Relaxed surfaces of CsBi (P212121)

Miller indices refer to the conventional cell with roughly a = 7.7 Å, b = 7.6 Å, c = 13.4 Å. A slab's termination, or an adsorbate's site, needn't be the most stable one. Unless it was free, the lattice is the bulk crystal's, which may come from another functional.

A (101) slab (16 Bi and 16 Cs atoms), relaxed in r2SCAN+rVV10:
32
Lattice="7.6421 0 0 0 15.5311 0 0 0 28.7676" pbc="T T F"
Cs 5.228 8.694 8.303
Cs 4.203 3.414 9.031
Cs 6.381 14.447 9.2
Bi 1.361 8.734 9.48
Bi 0.45 2.294 9.704
Bi 2.501 0.05 9.855
Bi 7.105 10.661 10.947
Cs 3.182 11.846 10.861
Bi 3.346 7.179 11.217
Cs 7.214 6.024 11.657
Bi 6.279 2.325 12.113
Bi 4.314 0.019 12.321
Bi 5.178 9.106 12.704
Cs 2.502 3.402 12.846
Cs 0.538 14.656 13.111
Cs 1.336 9.067 13.972
Cs 5.157 12.358 14.795
Cs 4.359 6.77 15.656
Cs 6.323 2.492 15.922
Bi 1.356 12.319 16.064
Bi 0.493 5.876 16.447
Bi 2.458 3.569 16.655
Cs 3.393 15.401 17.11
Bi 7.167 14.247 17.55
Bi 3.284 10.764 17.821
Cs 7.003 9.58 17.907
Bi 6.322 5.845 18.912
Bi 4.272 3.6 19.063
Bi 5.182 12.691 19.288
Cs 2.56 6.978 19.567
Cs 0.382 2.48 19.737
Cs 1.407 12.731 20.465

A (001) slab (8 Bi and 8 Cs atoms), relaxed in r2SCAN+rVV10:
16
Lattice="7.6421 0 0 0 7.6242 0 0 0 28.956" pbc="T T F"
Cs 4.518 2.695 8.42
Bi 0.589 3.141 9.489
Cs 2.354 6.516 9.924
Bi 6.31 5.339 10.419
Bi 2.54 2.349 11.654
Cs 6.364 1.164 12.301
Bi 4.365 4.578 12.641
Cs 0.507 4.714 13.839
Cs 3.314 0.902 15.117
Bi 7.098 0.766 16.315
Cs 5.099 4.976 16.655
Bi 1.282 6.161 17.302
Bi 5.153 1.527 18.537
Cs 1.467 2.704 19.032
Bi 3.233 6.953 19.467
Cs 6.946 6.507 20.536

A (100) slab (16 Bi and 16 Cs atoms), relaxed in r2SCAN+rVV10 with the first 16 atoms held:
32
Lattice="7.6421 0 0 0 13.531 0 0 0 33.1284" pbc="T T F"
Bi 1.272 10.594 13.168
Cs 2.552 4.521 13.502
Cs 7.111 7.243 13.967
Bi 3.309 8.505 14.009
Bi 7.13 11.792 15.307
Cs 3.29 13.053 15.349
Cs 6.373 2.245 15.814
Bi 5.093 9.702 16.148
Bi 2.549 2.936 16.981
Cs 1.269 9.01 17.314
Bi 0.512 5.026 17.821
Cs 4.352 6.288 17.779
Bi 4.333 1.739 19.119
Cs 0.531 0.477 19.161
Cs 5.09 11.286 19.626
Bi 6.37 3.829 19.96
Cs 6.219 2.514 8.211
Bi 2.46 2.918 9.316
Cs 4.197 6.322 10.191
Bi 0.477 5.028 10.271
Bi 4.346 1.745 11.447
Cs 0.609 0.668 11.831
Cs 5.063 11.284 12.037
Bi 6.274 3.905 12.379
Bi 1.368 10.67 20.75
Cs 2.58 4.518 21.091
Cs 7.033 7.434 21.298
Bi 3.296 8.511 21.681
Bi 7.165 11.794 22.858
Cs 3.445 13.087 22.937
Bi 5.182 9.683 23.813
Cs 1.423 9.279 24.917

A (102) slab (24 Bi and 24 Cs atoms), relaxed in r2SCAN+rVV10 with the first 20 atoms held:
48
Lattice="7.6421 0 0 0 20.3862 0 0 0 31.7645" pbc="T T F"
Bi 7.13 14.015 12.553
Cs 4.352 6.508 13.25
Cs 0.531 18.369 13.454
Bi 0.512 5.702 14.222
Bi 3.309 10.862 14.151
Bi 5.093 13.256 14.675
Cs 6.373 2.355 14.97
Cs 7.111 9.993 15.066
Bi 2.549 3.686 15.227
Cs 5.09 16.91 15.798
Cs 1.269 13.67 15.966
Bi 6.37 6.507 16.537
Cs 3.29 0.2 16.698
Cs 2.552 7.839 16.794
Bi 1.272 17.323 17.09
Bi 4.333 4.491 17.543
Bi 7.13 19.718 17.614
Cs 4.352 12.21 18.311
Cs 0.531 3.685 18.514
Bi 3.309 16.564 19.211
Cs 4.306 0.955 8.213
Bi 0.508 0.06 9.21
Bi 3.596 4.936 9.422
Bi 5.043 7.382 9.517
Cs 6.431 17.084 9.707
Cs 7.344 4.163 9.814
Bi 2.556 18.36 10.025
Cs 1.278 7.955 10.679
Cs 5.15 11.128 10.765
Bi 6.361 0.778 11.514
Cs 3.214 14.987 11.83
Cs 2.582 2.023 11.861
Bi 1.304 11.638 11.976
Bi 4.358 19.033 12.387
Bi 0.537 11.546 19.377
Bi 5.125 18.941 19.789
Cs 6.403 8.17 19.903
Cs 7.035 15.592 19.935
Bi 2.54 9.415 20.25
Cs 1.329 19.451 21
Cs 5.099 2.238 21.086
Bi 6.377 12.219 21.74
Cs 3.523 6.03 21.95
Cs 2.61 13.495 22.057
Bi 1.222 2.811 22.248
Bi 7.417 5.257 22.343
Bi 4.329 10.133 22.555
Cs 0.485 9.238 23.551
